Relaxed structures from a DFT study of F on O's site in amorphous In-Zn oxide (In:Zn = 1:5)

They can include metastable forms and reference structures, such as a clean host or a free molecule. Learned potentials proposed many of the starting structures, and made any amorphous part.

A periodic cell (FIn12O77Zn60, charge +1), relaxed in r2SCAN:
150
Lattice="12.2896 0 0 0 12.2896 0 0 0 12.2896" pbc="T T T"
Zn 9.542 5.111 0.025
Zn 5.802 0.128 0.119
O 3.901 0.558 0.169
Zn 6.876 3.311 0.293
O 0.819 8.042 0.352
O 10.46 6.957 0.613
Zn 11.251 8.808 0.575
O 7.143 1.363 0.688
O 0.565 1.474 0.674
O 9.22 9.595 0.701
Zn 2.393 5.301 0.807
O 10.024 0.595 0.922
O 6.582 7.279 0.974
O 6.531 10.782 0.995
F 2.948 3.372 1.06
Zn 4.655 7.764 1.253
Zn 2.862 11.707 1.326
Zn 7.63 8.871 1.423
O 0.673 5.588 1.629
O 6.008 4.295 1.665
O 11.728 10.499 1.69
Zn 9.862 11.063 1.761
Zn 11.299 1.597 1.979
O 8.779 5.235 1.982
O 3.327 6.559 2.008
Zn 1.378 7.38 2.073
Zn 8.228 0.817 2.165
Zn 1.711 1.94 2.292
Zn 6.959 5.862 2.307
Zn 4.706 3.312 2.493
Zn 10.159 6.775 2.469
O 4.789 9.116 2.691
Zn 6.156 10.569 2.861
O 10.987 3.156 3.018
O 3.7 1.807 3.052
O 2.836 11.254 3.137
O 0.307 0.807 3.298
Zn 0.146 4.835 3.347
O 7.432 9.068 3.348
O 9.071 11.71 3.41
O 1.316 8.677 3.469
Zn 3.114 9.344 3.504
Zn 12.018 9.823 3.489
O 8.249 2.104 3.602
In 9.244 4.026 3.648
O 10.499 8.538 3.643
O 1.33 3.25 3.721
Zn 3.402 5.985 3.906
O 10.702 5.717 4.006
Zn 4.143 0.142 4.056
Zn 5.663 8.088 4.09
Zn 9.07 9.813 4.073
O 4.361 4.333 4.227
O 5.968 11.917 4.243
O 6.763 6.419 4.37
Zn 1.38 11.96 4.35
Zn 12.049 2.391 4.542
Zn 6.747 1.41 4.618
O 1.556 5.784 4.606
Zn 9.421 0.756 4.809
In 2.98 2.791 4.893
O 3.685 7.761 4.912
Zn 1.715 7.684 5.124
Zn 10.93 7.346 5.157
O 0.067 10.768 5.258
O 2.814 0.668 5.415
In 6.112 4.66 5.436
O 8.283 4.073 5.68
O 10.888 1.522 5.807
O 5.848 2.556 5.904
O 5.988 9.063 5.854
In 7.721 7.821 5.961
O 8.649 9.792 5.966
O 7.931 0.615 6.088
O 11.523 4.154 6.226
In 6.773 11.059 6.229
O 0.192 7.556 6.311
Zn 11.735 12.211 6.448
Zn 9.813 5.052 6.486
O 9.537 6.973 6.492
In 0.9 5.313 6.554
Zn 4.229 8.7 6.637
O 2.17 3.491 6.651
Zn 0.52 9.463 6.668
O 2.557 9.775 6.722
O 5.099 5.569 6.983
Zn 2.762 11.762 7.005
O 4.902 11.808 7.097
In 7.824 2.451 7.234
Zn 5.002 1.422 7.319
Zn 11.114 2.753 7.511
O 1.031 0.506 7.615
Zn 3.614 4.586 7.615
Zn 9.409 10.23 7.706
O 7.36 7.34 8.041
O 10.631 11.671 7.968
O 2.159 5.768 8.118
O 7.483 10.654 8.247
In 1.946 2.245 8.404
O 4.043 2.764 8.423
O 9.503 2.33 8.536
O 9.984 5.036 8.515
Zn 6.236 5.812 8.512
O 6.565 1.405 8.625
O 7.105 4.062 8.613
O 4.777 9.019 8.587
O 0.39 9.812 8.572
Zn 2.349 9.549 8.714
In 9.271 6.937 8.87
Zn 6.728 8.972 8.878
Zn 4.778 11.013 8.903
O 0.126 3.192 9.008
Zn 0.153 11.667 9.022
O 2.881 11.429 9.123
O 9.818 8.898 9.17
Zn 10.038 0.651 9.308
Zn 5.758 2.919 9.504
Zn 7.158 12.127 9.504
Zn 11.576 4.903 9.616
Zn 8.713 4.019 9.762
Zn 11.784 8.653 9.814
Zn 1.72 6.405 9.857
O 12.062 6.739 10.137
O 2.38 8.218 10.05
Zn 4.293 7.919 10.164
O 5.518 6.409 10.278
O 11.745 0.568 10.467
O 2.179 1.863 10.522
O 5.632 11.509 10.584
O 8.785 12.108 10.587
O 8.605 5.99 10.709
O 7.277 8.923 10.79
Zn 2.825 12.224 10.832
In 9.14 10.007 10.933
In 0.203 2.501 11.128
Zn 4.457 5.053 11.052
O 2.612 5.268 11.212
O 11.282 10.018 11.21
O 5.242 3.316 11.303
Zn 7.131 6.988 11.396
O 11.436 4.303 11.517
O 8.585 3.299 11.589
Zn 3.614 2.365 11.725
Zn 5.786 9.88 11.714
Zn 8.84 1.371 11.83
Zn 2.186 9.084 11.818
O 4.202 8.804 11.963
O 1.851 11.024 12.097
Zn 12.127 6.195 12.171
In 12.128 11.726 12.271

A periodic cell (FIn12O77Zn60, charge +1), relaxed in HSE06:
150
Lattice="12.2896 0 0 0 12.2896 0 0 0 12.2896" pbc="T T T"
Zn 9.535 5.109 0.032
Zn 5.802 0.121 0.126
O 3.899 0.555 0.17
Zn 6.856 3.294 0.281
O 0.816 8.047 0.352
O 10.459 6.952 0.624
Zn 11.246 8.81 0.57
O 7.138 1.359 0.693
O 0.561 1.46 0.652
O 9.214 9.61 0.692
Zn 2.393 5.302 0.812
O 9.996 0.617 0.939
O 6.587 7.284 0.979
O 6.501 10.768 1.002
F 2.943 3.372 1.054
Zn 4.659 7.774 1.258
Zn 2.874 11.675 1.311
Zn 7.618 8.896 1.42
O 0.675 5.591 1.626
O 6.004 4.293 1.657
O 11.73 10.513 1.679
Zn 9.869 11.075 1.753
Zn 11.313 1.602 1.958
O 8.78 5.227 2.008
O 3.335 6.555 2.012
Zn 1.393 7.381 2.059
Zn 8.263 0.856 2.169
Zn 1.711 1.954 2.284
Zn 6.962 5.856 2.297
Zn 4.704 3.337 2.515
Zn 10.151 6.773 2.479
O 4.792 9.105 2.707
Zn 6.154 10.563 2.877
O 10.978 3.147 3.017
O 3.698 1.825 3.061
O 2.856 11.252 3.13
O 0.329 0.809 3.276
Zn 0.146 4.837 3.343
O 7.435 9.071 3.348
O 9.087 11.708 3.412
O 1.327 8.675 3.459
Zn 3.125 9.345 3.531
Zn 12.024 9.81 3.479
O 8.255 2.117 3.618
O 10.498 8.543 3.643
O 1.323 3.253 3.719
In 9.258 4.029 3.665
Zn 3.409 5.987 3.914
O 10.706 5.71 4.008
Zn 4.142 0.16 4.052
Zn 5.676 8.091 4.103
Zn 9.065 9.818 4.081
O 4.363 4.329 4.255
O 5.966 11.922 4.25
Zn 1.397 11.963 4.334
O 6.762 6.417 4.395
Zn 12.046 2.366 4.514
Zn 6.761 1.404 4.633
O 1.565 5.772 4.613
Zn 9.417 0.755 4.818
In 2.959 2.795 4.886
O 3.685 7.762 4.922
Zn 1.711 7.67 5.104
Zn 10.919 7.342 5.159
O 0.088 10.774 5.248
O 2.817 0.68 5.416
In 6.118 4.662 5.452
O 8.285 4.076 5.682
O 10.905 1.512 5.8
O 5.879 2.567 5.914
O 5.997 9.067 5.863
In 7.72 7.825 5.977
O 8.639 9.788 5.971
O 7.932 0.61 6.1
In 6.772 11.061 6.235
O 11.511 4.18 6.251
O 0.197 7.559 6.294
Zn 11.751 12.207 6.447
Zn 9.797 5.064 6.51
In 0.896 5.307 6.545
O 9.526 6.983 6.494
O 2.159 3.48 6.641
Zn 4.235 8.708 6.641
Zn 0.532 9.46 6.661
O 2.563 9.777 6.724
O 5.104 5.549 6.993
Zn 2.768 11.761 7.003
O 4.909 11.81 7.096
In 7.821 2.451 7.238
Zn 5.015 1.425 7.309
Zn 11.118 2.753 7.501
O 1.042 0.509 7.62
Zn 3.601 4.578 7.6
Zn 9.403 10.229 7.71
O 7.367 7.339 8.046
O 10.636 11.666 7.958
O 2.135 5.741 8.111
O 7.478 10.658 8.242
In 1.938 2.249 8.399
O 4.025 2.751 8.409
O 9.502 2.326 8.516
O 9.971 5.053 8.535
Zn 6.24 5.813 8.515
O 6.569 1.407 8.62
O 7.101 4.058 8.613
O 4.787 9.021 8.593
O 0.384 9.807 8.566
Zn 2.341 9.56 8.715
In 9.258 6.939 8.892
Zn 6.736 8.975 8.879
Zn 4.773 11.011 8.898
O 0.125 3.178 9.009
Zn 0.15 11.664 9.011
O 2.884 11.429 9.127
O 9.806 8.891 9.182
Zn 10.04 0.645 9.293
Zn 5.741 2.915 9.483
Zn 7.156 12.126 9.502
Zn 11.566 4.893 9.627
Zn 8.699 4.025 9.766
Zn 1.721 6.404 9.848
Zn 11.777 8.649 9.808
O 2.384 8.216 10.035
O 12.065 6.731 10.139
Zn 4.292 7.921 10.162
O 5.516 6.409 10.278
O 11.745 0.556 10.471
O 2.172 1.866 10.513
O 5.633 11.514 10.58
O 8.789 12.106 10.577
O 8.598 5.999 10.719
O 7.284 8.936 10.791
Zn 2.82 12.231 10.831
In 9.142 10.013 10.936
In 0.199 2.485 11.114
Zn 4.463 5.053 11.059
O 2.625 5.294 11.22
O 11.275 10.018 11.208
O 5.229 3.309 11.285
Zn 7.121 7.003 11.395
O 11.445 4.277 11.517
O 8.577 3.301 11.589
Zn 3.605 2.358 11.726
Zn 5.78 9.885 11.702
Zn 8.824 1.368 11.83
Zn 2.185 9.069 11.803
O 4.202 8.8 11.962
O 1.852 11.015 12.086
Zn 12.118 6.195 12.173
In 12.144 11.71 12.258

A periodic cell (FIn12O77Zn60, charge -1), relaxed in r2SCAN:
150
Lattice="12.2896 0 0 0 12.2896 0 0 0 12.2896" pbc="T T T"
Zn 9.575 5.125 0.013
Zn 6.889 3.271 0.295
O 0.925 8.083 0.369
O 7.04 1.274 0.564
O 10.552 6.884 0.641
Zn 11.354 8.787 0.598
O 0.528 1.531 0.687
O 10.155 0.447 0.782
Zn 2.488 5.3 0.827
O 9.398 9.412 0.752
F 3.041 3.39 0.92
O 6.644 7.305 1.024
O 7.093 10.668 1.236
Zn 4.716 7.798 1.26
Zn 2.829 11.374 1.448
O 4.6 11.963 1.546
O 0.761 5.584 1.634
O 6.073 4.204 1.744
Zn 7.788 8.828 1.683
O 11.836 10.517 1.699
Zn 9.924 11.002 1.741
Zn 11.213 1.513 1.991
O 8.763 5.245 1.968
O 3.418 6.563 2.036
Zn 7.787 0.353 2.099
Zn 1.463 7.38 2.08
Zn 1.623 1.96 2.278
Zn 6.926 5.851 2.343
Zn 4.654 3.313 2.474
Zn 10.14 6.766 2.49
Zn 5.755 10.789 2.6
O 4.828 9.094 2.757
O 3.53 1.896 3.021
O 10.862 3.081 2.985
O 0.247 0.822 3.343
O 2.672 11.132 3.344
O 8.117 1.931 3.417
Zn 0.142 4.904 3.365
O 9.061 11.63 3.358
In 9.089 3.894 3.532
O 1.356 8.607 3.514
Zn 12.127 9.836 3.488
O 7.717 8.595 3.619
O 10.61 8.555 3.645
O 1.216 3.284 3.711
Zn 3.172 9.316 3.719
Zn 4.073 0.19 3.84
Zn 3.447 6.008 3.949
O 10.713 5.695 4.008
Zn 5.745 8.091 4.099
Zn 9.168 9.818 4.118
O 4.312 4.304 4.248
O 5.906 11.906 4.256
O 6.641 6.295 4.351
Zn 11.938 2.44 4.543
Zn 1.329 12.029 4.452
Zn 6.68 1.396 4.599
Zn 9.352 0.765 4.678
O 1.593 5.767 4.658
In 2.876 2.824 4.879
O 3.694 7.766 4.991
Zn 10.974 7.345 5.136
Zn 1.718 7.653 5.186
O 0.029 10.765 5.303
O 2.85 0.725 5.402
In 6.065 4.621 5.468
O 8.296 4.003 5.598
O 10.777 1.516 5.783
In 7.786 7.875 5.832
O 5.87 2.548 5.936
O 5.999 9.089 5.856
O 7.919 0.619 6.046
O 8.686 9.857 6.001
O 11.532 4.118 6.188
In 6.754 11.08 6.221
Zn 9.815 5.036 6.362
O 9.546 6.956 6.443
O 0.191 7.551 6.362
Zn 11.657 12.233 6.442
In 0.877 5.305 6.595
O 2.155 3.518 6.676
Zn 4.271 8.748 6.689
Zn 0.543 9.477 6.688
O 2.583 9.813 6.757
O 5.09 5.563 7.024
Zn 2.804 11.805 6.981
In 7.842 2.424 7.217
O 4.896 11.83 7.16
Zn 4.993 1.442 7.342
Zn 11.075 2.776 7.517
O 1.029 0.522 7.561
Zn 3.599 4.6 7.661
Zn 9.389 10.273 7.757
O 7.375 7.407 7.973
O 10.65 11.683 8.01
O 2.148 5.799 8.139
O 7.469 10.72 8.259
In 1.919 2.257 8.397
O 4.043 2.783 8.435
O 10.009 5.044 8.464
Zn 6.269 5.877 8.507
O 6.579 1.429 8.649
O 9.493 2.322 8.558
O 7.153 4.108 8.56
O 4.822 9.108 8.617
O 0.427 9.823 8.589
In 9.264 6.939 8.796
Zn 2.39 9.644 8.76
Zn 6.781 9.016 8.9
O 0.097 3.236 8.973
Zn 4.781 11.084 8.992
Zn 0.205 11.694 9.005
O 9.825 8.893 9.186
O 2.872 11.535 9.189
Zn 10.065 0.658 9.361
Zn 5.795 2.985 9.475
Zn 11.595 4.964 9.593
Zn 7.17 12.161 9.573
Zn 8.731 4.022 9.763
Zn 11.784 8.676 9.812
Zn 1.782 6.527 9.86
O 12.122 6.777 10.149
O 2.493 8.315 10.099
O 5.598 6.537 10.274
Zn 4.425 8.094 10.265
O 11.806 0.605 10.435
O 2.149 2.024 10.505
O 8.818 12.071 10.603
O 8.633 6.016 10.684
O 5.657 11.539 10.687
O 7.305 8.996 10.832
Zn 2.932 0.125 10.896
Zn 4.492 5.194 11.025
In 9.194 9.983 11.014
In 0.195 2.552 11.133
O 5.32 3.506 11.248
O 2.668 5.441 11.233
O 11.341 10.033 11.216
Zn 7.208 7.064 11.441
O 11.45 4.35 11.495
Zn 3.771 2.321 11.605
O 8.62 3.278 11.603
Zn 2.274 9.172 11.846
Zn 8.817 1.315 11.913
Zn 6.007 10.092 11.966
O 4.338 8.981 12.051
O 1.925 11.149 12.094
Zn 5.301 0.518 12.248
Zn 12.211 6.183 12.179
In 12.133 11.779 12.265

A periodic cell (FIn12O77Zn60, charge -1), relaxed in HSE06:
150
Lattice="12.2896 0 0 0 12.2896 0 0 0 12.2896" pbc="T T T"
Zn 9.572 5.117 0.017
Zn 6.876 3.254 0.284
O 0.919 8.087 0.369
O 7.05 1.267 0.568
O 10.546 6.875 0.649
Zn 11.347 8.789 0.598
O 0.52 1.53 0.669
O 9.389 9.413 0.746
O 10.156 0.44 0.773
Zn 2.484 5.311 0.822
F 3.04 3.408 0.919
O 6.647 7.3 1.028
O 7.086 10.657 1.249
Zn 4.724 7.805 1.27
Zn 2.851 11.381 1.433
O 0.762 5.59 1.631
O 4.614 11.971 1.58
O 6.068 4.194 1.734
Zn 7.782 8.827 1.695
O 11.834 10.522 1.694
Zn 9.926 11 1.733
Zn 11.22 1.508 1.974
O 8.762 5.228 1.994
O 3.424 6.561 2.042
Zn 7.791 0.365 2.113
Zn 1.474 7.382 2.068
Zn 1.614 1.974 2.268
Zn 6.922 5.834 2.34
Zn 4.642 3.331 2.482
Zn 10.138 6.75 2.498
Zn 5.757 10.776 2.617
O 4.839 9.08 2.776
O 3.515 1.909 3.02
O 10.836 3.057 2.986
O 0.26 0.822 3.325
O 2.678 11.122 3.33
O 8.11 1.934 3.433
Zn 0.158 4.915 3.368
O 9.073 11.628 3.356
In 9.09 3.883 3.545
O 1.369 8.599 3.51
Zn 12.137 9.823 3.481
O 7.731 8.574 3.641
O 10.614 8.562 3.647
O 1.204 3.285 3.714
Zn 3.18 9.312 3.724
Zn 4.072 0.195 3.808
O 10.729 5.692 4.007
Zn 3.458 6.003 3.954
Zn 5.752 8.079 4.122
Zn 9.169 9.819 4.123
O 4.306 4.288 4.269
O 6.618 6.275 4.344
O 5.906 11.909 4.269
Zn 1.345 12.028 4.431
Zn 11.929 2.417 4.516
Zn 6.684 1.391 4.621
Zn 9.342 0.764 4.688
O 1.607 5.758 4.666
In 2.856 2.816 4.87
O 3.701 7.764 5.002
Zn 10.975 7.341 5.133
Zn 1.727 7.641 5.176
O 0.049 10.773 5.297
O 2.857 0.729 5.393
In 6.063 4.622 5.472
O 8.298 4.006 5.594
O 10.79 1.508 5.779
In 7.8 7.905 5.843
O 6.013 9.095 5.867
O 5.895 2.562 5.95
O 8.683 9.875 6.004
O 7.917 0.621 6.062
O 11.52 4.147 6.208
In 6.75 11.089 6.232
O 0.201 7.554 6.347
Zn 9.8 5.051 6.376
O 9.537 6.97 6.435
Zn 11.674 12.231 6.442
In 0.877 5.297 6.583
O 2.145 3.505 6.663
Zn 4.28 8.757 6.695
Zn 0.55 9.477 6.684
O 2.589 9.813 6.758
O 5.094 5.545 7.029
Zn 2.813 11.805 6.974
In 7.836 2.427 7.224
O 4.901 11.834 7.168
Zn 5.004 1.447 7.34
Zn 11.076 2.776 7.504
O 1.043 0.531 7.562
Zn 3.587 4.593 7.641
Zn 9.386 10.283 7.764
O 7.385 7.411 7.974
O 10.659 11.683 8.004
O 2.125 5.772 8.133
O 7.466 10.723 8.254
In 1.908 2.269 8.393
O 4.027 2.777 8.423
O 9.489 2.322 8.54
O 9.996 5.067 8.476
Zn 6.275 5.883 8.503
O 6.584 1.431 8.649
O 7.149 4.107 8.56
O 4.828 9.111 8.625
O 0.421 9.823 8.585
In 9.252 6.946 8.815
Zn 2.38 9.654 8.757
Zn 6.784 9.022 8.902
O 0.086 3.228 8.967
Zn 4.769 11.085 9
Zn 0.212 11.7 8.997
O 9.817 8.888 9.194
O 2.867 11.533 9.195
Zn 10.07 0.657 9.348
Zn 5.78 2.982 9.459
Zn 11.585 4.958 9.597
Zn 7.168 12.158 9.576
Zn 8.72 4.027 9.763
Zn 1.785 6.529 9.85
Zn 11.778 8.677 9.809
O 12.126 6.773 10.148
O 2.492 8.319 10.088
O 5.598 6.547 10.268
Zn 4.419 8.102 10.27
O 11.805 0.598 10.439
O 2.13 2.042 10.487
O 8.826 12.067 10.591
O 8.629 6.022 10.69
O 5.667 11.529 10.686
O 7.319 9.003 10.831
Zn 2.921 0.132 10.899
Zn 4.51 5.2 11.031
In 9.197 9.988 11.019
In 0.19 2.541 11.119
O 5.317 3.507 11.232
O 2.693 5.479 11.237
O 11.331 10.034 11.219
Zn 7.202 7.077 11.438
O 11.459 4.332 11.491
Zn 3.757 2.329 11.597
O 8.619 3.277 11.6
Zn 2.264 9.17 11.832
Zn 8.813 1.308 11.913
Zn 6.013 10.089 11.966
O 4.334 8.979 12.059
O 1.913 11.146 12.098
Zn 12.2 6.184 12.179
Zn 5.301 0.512 12.259
In 12.129 11.774 12.263

A periodic cell (In12O78Zn60), relaxed in r2SCAN:
150
Lattice="12.2896 0 0 0 12.2896 0 0 0 12.2896" pbc="T T T"
Zn 9.648 5.218 0.044
In 12.084 11.804 0.027
O 3.828 0.563 0.175
Zn 6.912 3.235 0.339
O 0.947 8.077 0.399
O 7.109 1.265 0.58
O 0.306 1.745 0.636
Zn 11.344 8.81 0.613
O 10.6 6.986 0.712
O 9.134 9.545 0.704
O 10.167 0.453 0.766
O 6.67 7.187 0.924
Zn 2.531 5.018 0.952
Zn 4.721 7.591 1.141
O 6.57 10.895 1.136
O 3.178 3.239 1.377
Zn 2.661 11.808 1.447
Zn 7.66 8.793 1.625
Zn 11.012 1.886 1.722
O 0.802 5.54 1.668
O 11.733 10.463 1.712
Zn 9.873 11.021 1.711
Zn 1.639 2.185 2.043
O 8.912 5.3 1.992
O 3.439 6.444 2.022
Zn 1.58 7.337 2.037
Zn 7.611 0.163 2.135
O 6.526 4.032 2.093
Zn 7.098 5.98 2.404
Zn 4.791 3.326 2.548
O 1.351 0.364 2.582
Zn 10.274 6.712 2.581
O 5.001 8.752 2.664
Zn 5.577 10.596 2.736
O 3.607 10.979 2.888
O 10.569 3.03 3.07
In 8.559 3.594 3.181
O 8.914 11.444 3.294
O 7.919 1.646 3.41
Zn 0.362 4.947 3.434
O 7.75 8.468 3.515
O 1.451 8.605 3.478
Zn 3.276 9.192 3.48
Zn 12.174 9.787 3.471
O 4.516 1.758 3.679
O 1.166 3.098 3.743
O 10.681 8.499 3.673
Zn 3.53 6.023 3.962
O 10.994 5.755 4.119
Zn 9.178 9.684 4.055
Zn 5.785 7.981 4.178
O 4.33 4.332 4.274
O 5.961 11.674 4.332
Zn 4.017 12.241 4.268
O 6.757 6.244 4.428
Zn 0.953 12.258 4.35
Zn 9.302 0.618 4.568
Zn 6.367 1.364 4.559
Zn 11.73 2.725 4.635
O 1.693 5.727 4.717
In 2.955 2.72 4.836
O 11.201 0.923 4.947
O 3.737 7.769 4.965
Zn 11.095 7.444 5.234
Zn 1.779 7.663 5.181
O 0.113 10.722 5.25
O 2.573 0.608 5.366
O 8.297 3.898 5.384
In 6.089 4.561 5.478
Zn 9.89 5 5.622
In 7.846 7.758 5.837
O 6.077 8.997 5.89
O 8.005 0.573 6.037
O 8.763 9.717 5.961
O 5.95 2.54 6.101
O 11.548 3.982 6.186
In 6.85 11.021 6.177
O 9.617 6.792 6.41
O 0.313 7.531 6.428
Zn 11.666 12.255 6.502
O 2.23 3.44 6.65
In 0.943 5.237 6.616
Zn 4.306 8.737 6.662
Zn 0.606 9.5 6.679
O 2.623 9.78 6.781
O 5.112 5.542 7.013
Zn 2.719 11.781 7.006
O 4.881 11.831 7.088
In 7.845 2.359 7.2
Zn 5.023 1.41 7.449
O 1 0.547 7.646
Zn 3.653 4.542 7.649
Zn 9.455 10.18 7.703
Zn 10.967 3.222 7.845
O 7.434 7.295 7.957
O 10.655 11.638 7.982
O 2.175 5.69 8.196
O 7.522 10.633 8.201
In 1.97 2.252 8.447
O 9.505 2.237 8.511
O 4.076 2.769 8.527
Zn 6.294 5.793 8.494
O 7.178 4.045 8.627
O 10.128 4.917 8.607
O 4.849 9.041 8.597
O 0.44 9.825 8.591
O 6.608 1.387 8.709
In 9.35 6.823 8.678
Zn 6.804 8.928 8.802
Zn 2.397 9.572 8.761
Zn 4.783 11.028 8.9
O 0.232 3.369 9.059
O 9.861 8.797 9.13
Zn 0.208 11.672 9.053
O 2.891 11.48 9.15
Zn 10.073 0.601 9.342
Zn 7.207 12.066 9.495
Zn 5.835 2.926 9.583
Zn 8.722 4.03 9.848
Zn 11.646 5.086 9.775
Zn 11.806 8.687 9.829
Zn 1.841 6.434 9.925
O 2.494 8.248 10.094
O 12.211 6.84 10.238
Zn 4.411 7.972 10.195
O 5.576 6.402 10.263
O 11.792 0.603 10.433
O 2.192 1.941 10.584
O 5.681 11.444 10.584
O 8.819 12.015 10.576
O 8.714 5.994 10.67
O 7.292 8.899 10.748
In 9.173 9.909 10.935
Zn 2.775 12.285 10.867
Zn 4.467 5.071 11.021
In 0.187 2.588 11.061
O 11.28 10.008 11.243
O 2.647 5.269 11.313
O 5.303 3.368 11.393
Zn 7.231 6.974 11.351
O 8.641 3.236 11.643
O 11.451 4.398 11.606
Zn 2.268 9.169 11.841
Zn 5.928 9.89 11.788
Zn 8.823 1.261 11.867
Zn 3.586 2.447 11.916
O 4.31 8.837 12
O 1.779 11.072 12.086
Zn 5.671 0.177 12.28
Zn 12.274 6.242 12.26
